Relaxed surfaces of Ca4Sr4Ba4H5F19 (P3m1)

Miller indices refer to the conventional cell with roughly a = 8.2 Å, c = 10.1 Å. A slab's termination, or an adsorbate's site, needn't be the most stable one. Unless it was free, the lattice is the bulk crystal's, which may come from another functional.

A (02-21) slab (16 Ba, 16 Ca, 76 F, 20 H and 16 Sr atoms), relaxed in r2SCAN with the first 72 atoms held:
144
Lattice="8.2888 0 0 -4.1444 21.321 0 0 0 27.7705" pbc="T T F"
H 2.074 1.389 11.283
H 6.214 1.389 11.283
H 0 12.032 11.288
H 4.144 12.048 11.28
F 0 4.59 11.409
F 4.144 4.581 11.411
F 2.075 8.142 11.407
F 6.214 8.142 11.407
F -2.071 15.25 11.408
F 2.071 15.25 11.408
F 0 18.804 11.411
F 4.144 18.807 11.407
Ca 0 2.44 12.211
Ca 4.144 2.428 12.181
Ba 0 9.496 12.195
Ba 4.144 9.514 12.191
Ca -2.045 13.085 12.166
Ca 2.045 13.085 12.166
Ba -2.074 20.173 12.188
Ba 2.074 20.173 12.188
Sr 2.074 5.768 12.256
Sr 6.215 5.768 12.256
Sr 0 16.43 12.259
Sr 4.144 16.428 12.257
F 0 0.239 12.971
F 4.144 0.235 12.965
F -2.066 10.896 12.961
F 2.066 10.896 12.961
F 2.06 3.45 13.093
F 6.228 3.45 13.093
F 0 6.934 13.111
F 4.144 6.937 13.109
F 0 14.104 13.074
H 4.144 14.093 13.092
F -2.071 17.598 13.11
F 2.071 17.598 13.11
H 0 2.58 14.668
H 4.144 2.596 14.659
H -2.07 13.258 14.663
H 2.07 13.258 14.663
F 2.071 5.798 14.787
F 6.217 5.798 14.787
F 0 9.352 14.791
F 4.144 9.354 14.787
F 0 16.45 14.791
F 4.144 16.459 14.789
F -2.07 20.011 14.787
F 2.07 20.011 14.787
Ca 2.045 3.632 15.545
Ca 6.244 3.632 15.545
Ba 0 0.044 15.575
Ba 4.144 0.061 15.57
Sr 0 6.978 15.639
Sr 4.144 6.976 15.637
Ba -2.074 10.721 15.568
Ba 2.074 10.721 15.568
Ca 0 14.297 15.561
Ca 4.144 14.309 15.59
Sr -2.07 17.637 15.636
Sr 2.07 17.637 15.636
F 2.066 1.444 16.341
F 6.223 1.444 16.341
F 0 12.104 16.345
F 4.144 12.108 16.351
H 4.144 4.641 16.472
F 0 4.652 16.454
F 2.071 8.146 16.49
F 6.217 8.146 16.49
F -2.084 15.319 16.473
F 2.084 15.319 16.473
F 0 18.806 16.488
F 4.144 18.802 16.491
H 0 0.282 8.006
H 4.144 0.252 7.985
F 0 6.862 7.972
F 4.144 6.861 7.967
H -2.071 10.917 7.984
H 2.071 10.917 7.984
F -2.075 17.523 7.968
F 2.075 17.523 7.968
F 2.07 3.382 8.206
F 6.219 3.382 8.206
F 0 14.048 8.2
F 4.144 14.046 8.203
Ba 2.072 8.243 8.69
Ba 6.217 8.243 8.69
Ba 0 18.897 8.69
Ba 4.144 18.909 8.692
Sr 0 4.564 8.939
Sr 4.144 4.572 8.934
Sr -2.074 15.232 8.933
Sr 2.074 15.232 8.933
Ca 2.093 1.264 9.006
Ca 6.196 1.264 9.006
Ca 0 11.928 9.002
Ca 4.144 11.93 9.008
F 0 9.628 9.579
F 4.144 9.628 9.576
F -2.067 20.286 9.574
F 2.067 20.286 9.574
F 4.144 2.257 9.832
F 2.075 5.763 9.761
F 6.214 5.763 9.761
F -2.064 12.917 9.828
F 2.064 12.917 9.828
F 0 16.424 9.76
F 4.144 16.427 9.76
H 0 2.249 9.86
H 2.082 3.72 17.923
H 6.207 3.72 17.923
H 0 14.412 17.956
H 4.144 14.359 17.952
F 0 7.008 18.104
F 4.144 7.007 18.106
F -2.058 17.659 18.114
F 2.058 17.659 18.114
F 2.066 10.624 18.187
F 6.223 10.624 18.187
F 0 21.305 18.187
F 4.144 21.296 18.189
Ca 0 4.802 18.752
Ca 4.144 4.804 18.763
Ca -2.125 15.445 18.762
Ca 2.125 15.445 18.762
Sr 2.069 8.18 18.95
Sr 6.22 8.18 18.95
Sr 0 18.868 18.954
Sr 4.144 18.85 18.954
Ba 2.072 1.323 19.066
Ba 6.217 1.323 19.066
Ba 4.144 11.941 19.077
Ba 0 11.981 19.073
F 2.066 5.793 19.592
F 6.223 5.793 19.592
F 4.144 16.453 19.579
F -2.088 13.377 19.744
F 2.088 13.377 19.744
F 0 2.744 19.751
F 4.144 2.743 19.76
F 0 9.332 19.774
F 4.144 9.322 19.775
H 0 16.464 19.776
F -2.077 20.007 19.756
F 2.077 20.007 19.756

A (02-21) slab (16 Ba, 16 Ca, 76 F, 20 H and 16 Sr atoms), relaxed in r2SCAN with the first 60 atoms held:
144
Lattice="8.2888 0 0 -4.1444 21.321 0 0 0 29.3222" pbc="T T F"
Ca 2.1 1.216 12.166
Ca 6.189 1.216 12.166
Ba 2.071 8.304 12.188
Ba 6.218 8.304 12.188
Ca 0 11.892 12.211
Ca 4.144 11.88 12.181
Ba 0 18.948 12.195
Ba 4.144 18.966 12.191
Sr 0 4.56 12.257
Sr 4.144 4.561 12.259
Sr -2.074 15.22 12.256
Sr 2.074 15.22 12.256
F 0 9.691 12.971
F 4.144 9.687 12.965
F -2.066 20.348 12.961
F 2.066 20.348 12.961
H 0 2.224 13.092
F 4.144 2.235 13.074
F 2.073 5.729 13.11
F 6.216 5.729 13.11
F -2.06 12.903 13.093
F 2.06 12.903 13.093
F 0 16.386 13.111
F 4.144 16.389 13.109
H 2.074 1.389 14.663
H 6.214 1.389 14.663
H 0 12.032 14.668
H 4.144 12.048 14.659
F 0 4.59 14.789
F 4.144 4.581 14.791
F 2.075 8.142 14.787
F 6.214 8.142 14.787
F -2.071 15.25 14.787
F 2.071 15.25 14.787
F 0 18.804 14.791
F 4.144 18.807 14.787
Ca -2.045 13.085 15.545
Ca 2.045 13.085 15.545
Ca 0 2.44 15.59
Ca 4.144 2.428 15.561
Sr 2.074 5.768 15.636
Sr 6.215 5.768 15.636
Ba 0 9.496 15.575
Ba 4.144 9.514 15.57
Sr 0 16.43 15.639
Sr 4.144 16.428 15.637
Ba -2.074 20.173 15.568
Ba 2.074 20.173 15.568
F 4.144 0.235 16.345
F -2.066 10.896 16.341
F 2.066 10.896 16.341
F 0 0.239 16.351
F 2.06 3.45 16.473
F 6.228 3.45 16.473
F 0 6.934 16.491
F 4.144 6.937 16.488
F 0 14.104 16.454
H 4.144 14.093 16.472
F -2.071 17.598 16.49
F 2.071 17.598 16.49
F 2.069 5.67 7.952
F 6.219 5.67 7.952
H 4.144 9.731 8.001
H 0 9.763 8.032
F 0 16.268 8.009
F 4.144 16.269 8.001
F -2.07 12.813 8.226
F 2.07 12.813 8.226
F 0 2.235 8.31
F 4.144 2.234 8.308
Ba -2.072 17.636 8.626
Ba 2.072 17.636 8.626
Ba 0 7.067 8.653
Ba 4.144 7.056 8.651
Sr 2.071 3.414 8.922
Sr 6.217 3.414 8.922
Sr 0 13.986 8.948
Sr 4.144 13.996 8.941
Ca 2.091 10.707 9.025
Ca 6.198 10.707 9.025
Ca 0 0.139 9.067
Ca 4.144 0.131 9.05
F 2.078 8.43 9.569
F 6.211 8.43 9.569
F 0 19.172 9.562
F 4.144 19.177 9.558
F 2.076 0.966 9.791
F 6.213 0.966 9.791
F 0 4.593 9.77
F 4.144 4.589 9.77
F -2.076 15.187 9.763
F 2.076 15.187 9.763
H 0 11.695 9.892
F 4.144 11.7 9.864
F 0 6.959 11.306
F 4.144 6.955 11.309
H -2.07 10.821 11.337
H 2.07 10.821 11.337
F -2.075 17.612 11.29
F 2.075 17.612 11.29
H 0 0.207 11.37
H 4.144 0.186 11.357
F 2.074 3.37 11.396
F 6.215 3.37 11.396
F 4.144 14.047 11.428
F 0 14.054 11.428
H 0 2.469 17.946
H -2.083 13.171 17.924
H 2.083 13.171 17.924
H 4.144 2.753 18.123
F 2.101 5.78 18.073
F 6.188 5.78 18.073
F 0 16.461 18.105
F 4.144 16.459 18.106
F 0 9.428 18.187
F 4.144 9.404 18.197
F -2.054 20.071 18.183
F 2.054 20.071 18.183
Ca 1.904 3.577 18.771
Ca 6.385 3.577 18.771
Ca 0 14.244 18.751
Ca 4.144 14.249 18.761
Sr 0 6.99 18.961
Sr 4.144 6.967 18.999
Sr -2.065 17.623 18.951
Sr 2.065 17.623 18.951
Ba 0 0.035 19.078
Ba 4.144 0.114 19.09
Ba -2.076 10.764 19.063
Ba 2.076 10.764 19.063
F 0 4.593 19.533
F -2.063 15.245 19.589
F 2.063 15.245 19.589
F 2.038 1.484 19.715
F 6.25 1.484 19.715
F 2.067 8.144 19.739
F 6.222 8.144 19.739
F 0 12.19 19.744
F 4.144 12.192 19.754
F 0 18.799 19.777
F 4.144 18.766 19.772
H 3.112 4.825 20.32
H 4.144 4.762 20.329
H 5.177 4.825 20.32

A (0001) slab (8 Ba, 8 Ca, 38 F, 10 H and 8 Sr atoms), relaxed in r2SCAN with the first 36 atoms held:
72
Lattice="8.2888 0 0 -4.1444 7.1783 0 0 0 34.1688" pbc="T T F"
Ca 0 0 12.297
Ca -2.045 3.605 12.299
Ca 2.045 3.605 12.299
Ca 0 7.146 12.299
H 4.144 2.393 12.936
F 0 2.406 12.953
F -2.06 5.975 12.953
F 2.06 5.975 12.953
F 0 0 14.584
F -2.071 3.59 14.592
F 2.071 3.59 14.592
F 0 7.177 14.592
Sr 0 2.391 15.417
Sr 4.144 2.393 15.416
Sr -2.074 5.983 15.417
Sr 2.074 5.983 15.417
F 2.071 1.196 16.231
F 6.217 1.196 16.231
F 0 4.786 16.226
F 4.144 4.787 16.231
F 0 2.39 17.938
F 4.144 2.393 17.942
F -2.075 5.983 17.938
F 2.075 5.983 17.938
Ba 0 4.786 18.948
Ba 2.074 1.197 18.966
Ba 6.215 1.197 18.966
Ba 4.144 4.784 18.966
F 0 0 20.006
F -2.066 3.593 20.008
F 2.066 3.593 20.008
F 0 7.171 20.008
H 0 4.786 21.641
H 2.07 1.195 21.659
H 6.219 1.195 21.659
H 4.144 4.788 21.659
F 0 2.387 7.982
F 4.144 2.393 7.987
F -2.077 5.985 7.982
F 2.077 5.985 7.982
Ba 2.074 1.197 8.947
Ba 6.215 1.197 8.947
Ba 0 4.786 8.919
Ba 4.144 4.784 8.947
F 0 0 9.999
F -2.064 3.594 9.998
F 2.064 3.594 9.998
F 0 7.169 9.998
H 2.07 1.195 11.61
H 6.219 1.195 11.61
H 0 4.786 11.588
H 4.144 4.788 11.61
Ca 0 0 22.335
Ca -2.044 3.605 22.337
Ca 2.044 3.605 22.337
Ca 0 7.146 22.337
F 0 2.406 23.005
H 4.144 2.393 22.999
F -2.06 5.975 23.005
F 2.06 5.975 23.005
F 0 0 24.606
F 4.144 -0.001 24.615
F -2.072 3.589 24.615
F 2.072 3.589 24.615
Sr 0 2.392 25.445
Sr 4.144 2.393 25.443
Sr -2.073 5.982 25.445
Sr 2.073 5.982 25.445
F 2.07 1.195 26.221
F 6.219 1.195 26.221
F 0 4.786 26.219
F 4.144 4.789 26.221

A (01-11) slab (8 Ba, 8 Ca, 38 F, 10 H and 8 Sr atoms), relaxed in r2SCAN with the first 28 atoms held:
72
Lattice="8.2888 0 0 -4.1444 12.3407 0 0 0 27.2533" pbc="T T F"
H 2.074 2.94 11.576
H 6.214 2.94 11.576
F 0 8.773 11.816
F 4.144 8.776 11.812
Ca 0 4.205 12.18
Ca 4.144 4.185 12.155
F 2.06 5.418 12.752
F 6.228 5.418 12.752
F 0 11.559 12.769
F 4.144 11.56 12.764
Ba 2.071 0.748 13.141
Ba 6.218 0.748 13.141
F 0 2.296 13.514
F 4.144 2.291 13.51
F -2.071 8.14 13.739
F 2.071 8.14 13.739
Sr 0 9.508 14.235
Sr 4.144 9.506 14.233
H 0 5.012 14.505
H 4.144 5.026 14.492
F -2.071 10.865 14.733
F 2.071 10.865 14.733
Ca -2.045 6.265 15.061
Ca 2.045 6.265 15.061
F 2.075 1.304 15.685
F 6.214 1.304 15.685
F 0 7.494 15.655
H 4.144 7.489 15.676
F 2.071 3.929 8.035
F 6.217 3.929 8.035
Sr 0 5.248 8.573
Sr 4.144 5.272 8.556
H 4.144 0.947 8.701
H 0 0.999 8.728
F -2.074 6.541 8.902
F 2.074 6.541 8.902
Ca 2.093 2.153 9.423
Ca 6.196 2.153 9.423
F -2.076 9.498 9.832
F 2.076 9.498 9.832
H 0 3.369 9.984
F 4.144 3.354 9.956
Ba 0 10.922 10.147
Ba 4.144 10.935 10.147
F 2.078 0.166 10.599
F 6.21 0.166 10.599
F 0 6.064 10.84
F 4.144 6.056 10.839
Sr -2.073 7.462 11.259
Sr 2.073 7.462 11.259
Ba 0 2.807 16.246
Ba 4.144 2.821 16.235
F 2.066 4.423 16.552
F 6.223 4.423 16.552
F 0 10.231 16.576
F 4.144 10.232 16.577
Sr -2.07 11.579 17.085
Sr 2.07 11.579 17.085
H -2.079 7.077 17.311
H 2.079 7.077 17.311
F 0 0.492 17.588
F 4.144 0.496 17.583
Ca 0 8.357 17.806
Ca 4.144 8.367 17.82
F -2.067 9.475 18.365
F 2.067 9.475 18.365
F 0 3.798 18.706
F 4.144 3.797 18.7
Ba 2.074 5.258 19.022
Ba 6.215 5.258 19.022
F 0 6.779 19.417
F 4.144 6.781 19.425

A (01-12) slab (12 Ba, 12 Ca, 57 F, 15 H and 12 Sr atoms), relaxed in r2SCAN with the first 46 atoms held:
108
Lattice="8.2888 0 0 0 17.5179 0 0 0 30.1955" pbc="T T F"
F 0 10.102 12.045
F 4.144 10.104 12.041
F 2.078 1.612 13.742
F 6.21 1.612 13.742
H 2.074 4.523 13.763
H 6.214 4.523 13.763
Ba 0 0.038 13.914
Ba 4.144 0.027 13.928
Ca 0 5.917 13.911
Ca 4.144 5.89 13.894
F 2.06 7.251 14.046
F 6.228 7.251 14.046
F 2.071 10.146 14.069
F 6.217 10.146 14.069
Sr 0 11.601 14.081
Sr 4.144 11.599 14.08
F 2.071 13.047 14.098
F 6.217 13.047 14.098
F 2.07 15.984 14.069
F 6.219 15.984 14.069
F 0 4.562 15.805
F 4.144 4.555 15.802
H 0 7.453 15.834
H 4.144 7.461 15.817
Ca 2.045 8.819 15.94
Ca 6.244 8.819 15.94
Ba 2.071 2.978 15.969
Ba 6.218 2.978 15.969
F 0 1.411 16.123
F 4.144 1.412 16.128
F 0 10.176 16.091
H 4.144 10.178 16.112
F 0 13.083 16.133
F 4.144 13.089 16.127
Sr 2.07 14.54 16.135
Sr 6.218 14.54 16.135
F 0 15.987 16.154
F 4.144 15.985 16.158
F 2.066 7.495 17.856
F 6.223 7.495 17.856
H 2.07 10.406 17.876
H 6.219 10.406 17.876
Ba 0 5.909 18.041
Ba 4.144 5.921 18.027
Ca 0 11.773 18.007
Ca 4.144 11.8 18.024
F 0 4.4 8.029
F 4.144 4.401 8.03
F 0 1.601 8.115
F 4.144 1.601 8.113
Sr 2.071 2.986 8.174
Sr 6.217 2.986 8.174
H 2.073 16.44 9.657
H 6.216 16.44 9.657
Ca 0 0.28 9.984
Ca 4.144 0.272 9.98
Sr 0 5.889 10.04
Sr 4.144 5.891 10.038
F 2.075 7.271 10.018
F 6.214 7.271 10.018
F 2.077 1.601 10.099
F 6.211 1.601 10.099
F 2.073 4.427 10.074
F 6.216 4.427 10.074
F 0 16.238 11.689
F 4.144 16.236 11.693
H 0 1.708 11.806
H 4.144 1.687 11.811
Ba 2.072 14.543 11.804
Ba 6.217 14.543 11.804
Ca 2.098 3.065 11.953
Ca 6.191 3.065 11.953
H 0 4.411 12.005
F 4.144 4.402 11.995
F 0 13.14 12.047
F 4.144 13.142 12.046
F 0 7.257 12.063
F 4.144 7.253 12.069
Sr 2.073 8.734 12.056
Sr 6.216 8.734 12.056
F 2.075 1.223 18.109
F 6.214 1.223 18.109
F 2.075 4.457 18.097
F 6.213 4.457 18.097
F 2.057 15.959 18.13
F 6.231 15.959 18.13
Sr 0 17.464 18.13
Sr 4.144 17.458 18.135
F 2.091 13.095 18.153
F 6.198 13.095 18.153
H 4.144 13.247 19.902
H 0 13.296 19.857
Ca 2.126 14.619 19.91
Ca 6.163 14.619 19.91
F 4.144 10.545 19.987
F 0 10.555 19.979
F 4.144 15.852 20.045
Ba 2.071 8.93 20.088
Ba 6.218 8.93 20.088
F 0 7.422 20.198
F 4.144 7.423 20.196
H 0 15.941 20.2
F 2.096 13.597 21.943
F 6.193 13.597 21.943
Ba 4.144 12.037 22.096
Ba 0 12.093 22.056
F 2.057 10.525 22.231
F 6.232 10.525 22.231
